Relaxed structures: Pm-3m Ni3Si(100) on Pmmn Ag3Sn(001)

7 cells of Ni3Si(100) on 3 of Ag3Sn(001), with [021] along [110]; the film is strained by +4.1% and −1.2% in the plane and −1.4% along its normal. The learned potential PET-MAD placed the film on the substrate, for up to three pairs of terminations. DFT then relaxed up to 6 Å on each side of the interface, with the rest of the substrate held and the rest of the film rigid, and the same atoms of each slab alone.

The strained slab of Pm-3m Ni3Si(100) alone (84 Ni and 28 Si atoms), relaxed in r2SCAN+rVV10:
112
Lattice="4.7635 6.0215 0 -9.527 6.0215 0 0 0 25.6" pbc="T T F"
Ni -0.386 1.273 6.887
Ni 1.655 2.564 6.886
Ni -1.748 3.425 6.885
Ni -5.15 4.285 6.886
Ni 0.294 4.715 6.887
Ni -3.109 5.577 6.888
Ni 2.335 6.006 6.886
Ni -6.511 6.436 6.887
Ni -1.066 6.864 6.887
Ni -4.471 7.727 6.886
Ni 0.974 8.156 6.887
Ni -2.428 9.015 6.888
Ni -5.831 9.878 6.886
Ni -3.787 11.165 6.886
Si -0.046 2.994 8.45
Si -3.448 3.855 8.45
Si 4.037 5.575 8.45
Ni -2.087 1.705 8.508
Ni 1.996 4.285 8.509
Si -6.851 4.715 8.45
Ni -1.407 5.143 8.509
Ni -4.81 6.006 8.508
Si 0.635 6.435 8.451
Ni -8.212 6.865 8.508
Si -2.768 7.296 8.45
Si -6.171 8.156 8.45
Ni -0.727 8.585 8.508
Ni -4.131 9.446 8.509
Ni -0.387 1.273 10.186
Ni 1.655 2.564 10.186
Ni -1.748 3.424 10.187
Ni -5.15 4.285 10.186
Ni 0.294 4.714 10.186
Ni -3.109 5.575 10.185
Ni 2.335 6.006 10.186
Ni -6.511 6.435 10.186
Ni -1.067 6.865 10.186
Ni -4.47 7.726 10.187
Ni 0.975 8.156 10.186
Ni -2.428 9.015 10.185
Ni -5.831 9.876 10.187
Ni -3.789 11.166 10.186
Ni -2.088 1.704 11.881
Si -0.046 2.994 11.881
Si -3.449 3.854 11.881
Ni 1.996 4.285 11.881
Si -6.851 4.715 11.881
Ni -1.407 5.145 11.881
Si 4.037 5.575 11.881
Ni -4.809 6.005 11.881
Si 0.635 6.435 11.881
Ni -8.212 6.865 11.881
Si -2.768 7.295 11.881
Si -6.171 8.155 11.881
Ni -0.726 8.586 11.881
Ni -4.129 9.446 11.881
Ni -0.386 1.274 13.586
Ni 1.655 2.564 13.586
Ni -1.747 3.424 13.586
Ni -5.15 4.285 13.586
Ni 0.294 4.715 13.586
Ni -3.108 5.575 13.586
Ni 2.336 6.005 13.586
Ni -6.511 6.435 13.586
Ni -1.067 6.865 13.586
Ni -4.469 7.725 13.586
Ni 0.975 8.155 13.586
Ni -2.428 9.016 13.586
Ni -5.83 9.876 13.586
Ni -3.789 11.166 13.586
Ni -2.089 1.705 15.28
Si -0.044 2.994 15.264
Si -3.446 3.854 15.264
Ni 1.994 4.285 15.28
Si -6.849 4.714 15.264
Ni -1.408 5.146 15.28
Si 4.039 5.574 15.264
Ni -4.811 6.006 15.28
Si 0.637 6.435 15.264
Ni -8.213 6.866 15.28
Si -2.766 7.295 15.264
Si -6.168 8.155 15.264
Ni -0.728 8.587 15.28
Ni -4.13 9.447 15.28
Ni -0.386 1.273 16.984
Ni 1.656 2.564 16.985
Ni -1.746 3.424 16.985
Ni -5.149 4.285 16.985
Ni 0.295 4.714 16.984
Ni -3.108 5.574 16.984
Ni 2.337 6.005 16.985
Ni -6.51 6.434 16.984
Ni -1.066 6.865 16.985
Ni -4.468 7.725 16.985
Ni 0.975 8.155 16.984
Ni -2.427 9.015 16.984
Ni -5.83 9.875 16.984
Ni -3.788 11.166 16.985
Si -0.044 2.993 18.573
Si -3.446 3.853 18.573
Si -6.849 4.714 18.573
Si 4.039 5.574 18.573
Si 0.637 6.434 18.573
Si -2.766 7.294 18.573
Si -6.168 8.155 18.573
Ni -2.087 1.704 18.702
Ni 1.997 4.285 18.702
Ni -1.406 5.145 18.702
Ni -4.809 6.005 18.702
Ni -8.211 6.865 18.702
Ni -0.726 8.586 18.702
Ni -4.128 9.446 18.702

The interface (54 Ag, 84 Ni, 28 Si and 18 Sn atoms), relaxed in r2SCAN+rVV10:
184
Lattice="4.7635 6.0215 0 -9.527 6.0215 0 0 0 40.96" pbc="T T F"
Sn -7.144 6.023 6.757
Sn -2.381 6.023 6.757
Sn 2.383 6.023 6.757
Ag -2.38 3.011 6.99
Ag -7.143 9.032 6.99
Ag -2.38 9.032 6.99
Ag 0.004 1.472 7.632
Ag -4.762 4.548 7.636
Ag 0.002 4.548 7.636
Ag -4.76 7.494 7.632
Ag 0.004 7.494 7.632
Ag -4.762 10.569 7.636
Ag -7.145 4.544 9.387
Ag -2.381 4.544 9.387
Ag 2.382 4.544 9.387
Ag -7.144 7.495 9.385
Ag -2.381 7.495 9.385
Ag 2.383 7.495 9.385
Sn 0 3.009 10.243
Ag -4.765 6.021 10.187
Ag -0.002 6.021 10.187
Ag 4.762 6.021 10.187
Sn -4.764 9.031 10.243
Sn 0 9.031 10.243
Ag -2.382 3.011 11.993
Ag 2.382 3.011 11.993
Sn -7.145 6.022 11.967
Sn -2.382 6.021 11.967
Sn 2.382 6.021 11.967
Ag -2.382 9.032 11.993
Ag 0 1.505 12.839
Ag -4.763 4.517 12.839
Ag 0 4.517 12.839
Ag -4.763 7.526 12.839
Ag 0 7.526 12.839
Ag -4.763 10.538 12.839
Ag -2.382 1.506 14.523
Ag -7.145 4.516 14.523
Ag -2.382 4.516 14.523
Ag 2.382 4.516 14.523
Ag -7.145 7.528 14.523
Ag -2.382 7.527 14.523
Ag 0 0 15.37
Sn -4.764 3.011 15.395
Sn 0 3.011 15.395
Ag -4.763 6.021 15.37
Ag 0 6.021 15.37
Sn -4.763 9.032 15.395
Ag 2.374 3.005 17.181
Sn -7.142 6.022 17.24
Sn 2.375 5.99 17.22
Sn -2.369 6.053 17.211
Ag -2.369 9.037 17.176
Ag -2.379 3.007 17.28
Ag 0.02 1.502 17.918
Ag -4.778 4.518 17.916
Ag -4.781 7.528 17.915
Ag -4.738 10.534 17.913
Ag 0.004 4.532 17.984
Ag 0.004 7.507 17.983
Ag 2.37 4.462 19.834
Ag -2.387 4.726 19.815
Ag 2.398 7.313 19.84
Ag -2.353 7.578 19.828
Ag -7.181 7.597 19.927
Ag -2.325 10.466 19.923
Sn -4.749 9.031 20.334
Sn -0.189 2.923 20.355
Sn -4.556 3.096 20.352
Ag -9.399 5.955 20.36
Ag -4.871 6.083 20.366
Ag 0.002 6.02 20.464
Ni -7.11 6.025 22.315
Ni -3.046 8.651 22.319
Ni -6.423 9.437 22.324
Ni -1.103 1.046 22.37
Ni -0.388 4.332 22.448
Ni -3.596 4.998 22.367
Ni 0.481 7.705 22.438
Si 1.752 5.6 22.559
Si -1.679 6.45 22.561
Si -5.08 7.295 22.646
Si -4.375 10.781 22.645
Si 1.097 2.137 22.66
Si -2.347 3.02 22.688
Si -5.793 3.903 22.662
Ni 1.411 3.895 24.129
Ni 3.438 5.183 24.113
Ni -8.818 6.471 24.149
Ni -3.365 6.876 24.112
Ni -1.336 8.159 24.115
Ni -0.63 2.6 24.22
Ni -4.064 3.434 24.212
Ni -2.013 4.751 24.239
Ni -5.402 5.587 24.154
Ni 0.037 6.027 24.172
Ni 2.085 7.306 24.245
Ni -6.757 7.736 24.18
Ni -4.729 9.039 24.159
Ni -2.699 10.341 24.183
Ni -0.96 0.837 25.882
Si 1.06 2.163 25.916
Si -2.347 3.017 25.926
Si -5.751 3.87 25.915
Ni -0.276 4.314 25.882
Ni -3.729 5.196 25.88
Si 1.742 5.596 25.916
Ni -7.11 6.029 25.873
Si -1.669 6.46 25.915
Si -5.06 7.32 25.913
Ni 0.344 7.745 25.881
Ni -3.022 8.593 25.857
Ni -6.43 9.482 25.859
Si -4.395 10.759 25.913
Ni -0.644 2.587 27.587
Ni -4.047 3.447 27.587
Ni 1.397 3.877 27.587
Ni -2.005 4.738 27.587
Ni 3.439 5.168 27.587
Ni -5.408 5.598 27.587
Ni 0.036 6.028 27.587
Ni -8.81 6.458 27.587
Ni -3.366 6.888 27.587
Ni 2.078 7.318 27.587
Ni -6.769 7.748 27.587
Ni -1.325 8.179 27.587
Ni -4.727 9.039 27.587
Ni -2.686 10.329 27.587
Ni -0.985 0.867 29.292
Si 1.057 2.157 29.292
Si -2.346 3.017 29.292
Si -5.748 3.878 29.292
Ni -0.304 4.308 29.292
Ni -3.707 5.168 29.292
Si 1.737 5.598 29.292
Ni -7.109 6.028 29.292
Si -1.665 6.458 29.292
Si -5.068 7.318 29.292
Ni 0.376 7.748 29.292
Ni -3.026 8.609 29.292
Ni -6.429 9.469 29.292
Si -4.387 10.759 29.292
Ni -0.647 2.587 30.979
Ni -4.05 3.448 30.979
Ni 1.395 3.875 30.979
Ni -2.007 4.735 30.979
Ni 3.436 5.168 30.979
Ni -5.41 5.596 30.979
Ni 0.033 6.028 30.979
Ni -8.812 6.456 30.979
Ni -3.369 6.889 30.979
Ni 2.076 7.316 30.979
Ni -6.772 7.749 30.979
Ni -1.327 8.176 30.979
Ni -4.729 9.036 30.979
Ni -2.689 10.329 30.979
Ni -0.986 0.867 32.662
Si 1.057 2.158 32.711
Si -2.346 3.018 32.711
Si -5.748 3.878 32.711
Ni -0.305 4.308 32.662
Ni -3.708 5.168 32.662
Si 1.737 5.599 32.711
Ni -7.11 6.029 32.662
Si -1.665 6.459 32.711
Si -5.068 7.319 32.711
Ni 0.375 7.749 32.662
Ni -3.027 8.609 32.662
Ni -6.43 9.47 32.662
Si -4.387 10.76 32.711
Ni -0.646 2.589 34.273
Ni -4.049 3.449 34.273
Ni 1.395 3.877 34.273
Ni -2.008 4.737 34.273
Ni 3.437 5.169 34.273
Ni -5.41 5.597 34.273
Ni 0.034 6.029 34.273
Ni -8.813 6.457 34.273
Ni -3.368 6.89 34.273
Ni 2.075 7.318 34.273
Ni -6.771 7.75 34.273
Ni -1.327 8.178 34.273
Ni -4.73 9.038 34.273
Ni -2.688 10.33 34.273

The strained slab of Pm-3m Ni3Si(100) alone (84 Ni and 28 Si atoms), relaxed in r2SCAN+rVV10:
112
Lattice="4.7635 6.0215 0 -9.527 6.0215 0 0 0 25.6" pbc="T T F"
Ni -0.98 0.865 6.856
Ni -0.3 4.306 6.856
Ni -3.702 5.166 6.856
Ni -7.105 6.026 6.856
Ni 0.381 7.747 6.856
Ni -3.022 8.607 6.856
Ni -6.424 9.467 6.856
Si 1.061 2.155 7.045
Si -2.341 3.016 7.045
Si -5.744 3.876 7.045
Si 1.742 5.596 7.045
Si -1.661 6.457 7.045
Si -5.064 7.317 7.045
Si -4.383 10.758 7.045
Ni -0.64 2.586 8.602
Ni -4.043 3.446 8.602
Ni 1.401 3.876 8.597
Ni -2.001 4.736 8.597
Ni 3.443 5.166 8.602
Ni -5.404 5.596 8.597
Ni 0.04 6.026 8.602
Ni -8.806 6.457 8.597
Ni -3.362 6.887 8.602
Ni 2.082 7.317 8.597
Ni -6.765 7.747 8.602
Ni -1.321 8.177 8.597
Ni -4.723 9.037 8.597
Ni -2.682 10.328 8.602
Ni -0.98 0.865 10.294
Ni -0.3 4.306 10.294
Ni -3.702 5.166 10.294
Ni -7.105 6.027 10.294
Ni 0.381 7.747 10.294
Ni -3.022 8.607 10.294
Ni -6.424 9.467 10.294
Si 1.061 2.156 10.358
Si -2.341 3.016 10.358
Si -5.744 3.876 10.358
Si 1.742 5.596 10.358
Si -1.661 6.457 10.358
Si -5.063 7.317 10.358
Si -4.383 10.758 10.358
Ni -0.64 2.586 12.015
Ni -4.043 3.446 12.015
Ni 1.401 3.876 12.015
Ni -2.001 4.736 12.015
Ni 3.443 5.166 12.015
Ni -5.404 5.596 12.015
Ni 0.04 6.026 12.015
Ni -8.806 6.457 12.015
Ni -3.362 6.887 12.015
Ni 2.082 7.317 12.015
Ni -6.765 7.747 12.015
Ni -1.321 8.177 12.015
Ni -4.723 9.037 12.015
Ni -2.682 10.328 12.015
Ni -0.98 0.865 13.719
Si 1.061 2.155 13.719
Si -2.341 3.016 13.719
Si -5.744 3.876 13.719
Ni -0.3 4.306 13.719
Ni -3.702 5.166 13.719
Si 1.742 5.596 13.719
Ni -7.105 6.027 13.719
Si -1.661 6.457 13.719
Si -5.063 7.317 13.719
Ni 0.381 7.747 13.719
Ni -3.022 8.607 13.719
Ni -6.424 9.467 13.719
Si -4.383 10.758 13.719
Ni -0.643 2.586 15.407
Ni -4.046 3.446 15.407
Ni 1.4 3.874 15.407
Ni -2.003 4.734 15.407
Ni 3.44 5.167 15.407
Ni -5.405 5.594 15.407
Ni 0.038 6.027 15.407
Ni -8.808 6.454 15.407
Ni -3.365 6.887 15.407
Ni 2.08 7.314 15.407
Ni -6.768 7.747 15.407
Ni -1.322 8.175 15.407
Ni -4.725 9.035 15.407
Ni -2.684 10.328 15.407
Ni -0.982 0.866 17.09
Si 1.061 2.156 17.139
Si -2.341 3.017 17.139
Si -5.744 3.877 17.139
Ni -0.301 4.307 17.09
Ni -3.704 5.167 17.09
Si 1.742 5.597 17.139
Ni -7.106 6.027 17.09
Si -1.661 6.457 17.139
Si -5.063 7.318 17.139
Ni 0.38 7.748 17.09
Ni -3.023 8.608 17.09
Ni -6.426 9.468 17.09
Si -4.383 10.759 17.139
Ni -0.642 2.587 18.701
Ni -4.045 3.447 18.701
Ni 1.399 3.875 18.7
Ni -2.003 4.736 18.7
Ni 3.441 5.168 18.701
Ni -5.406 5.596 18.7
Ni 0.039 6.028 18.701
Ni -8.809 6.456 18.7
Ni -3.364 6.888 18.701
Ni 2.08 7.316 18.7
Ni -6.766 7.748 18.701
Ni -1.323 8.176 18.7
Ni -4.726 9.037 18.7
Ni -2.683 10.329 18.701
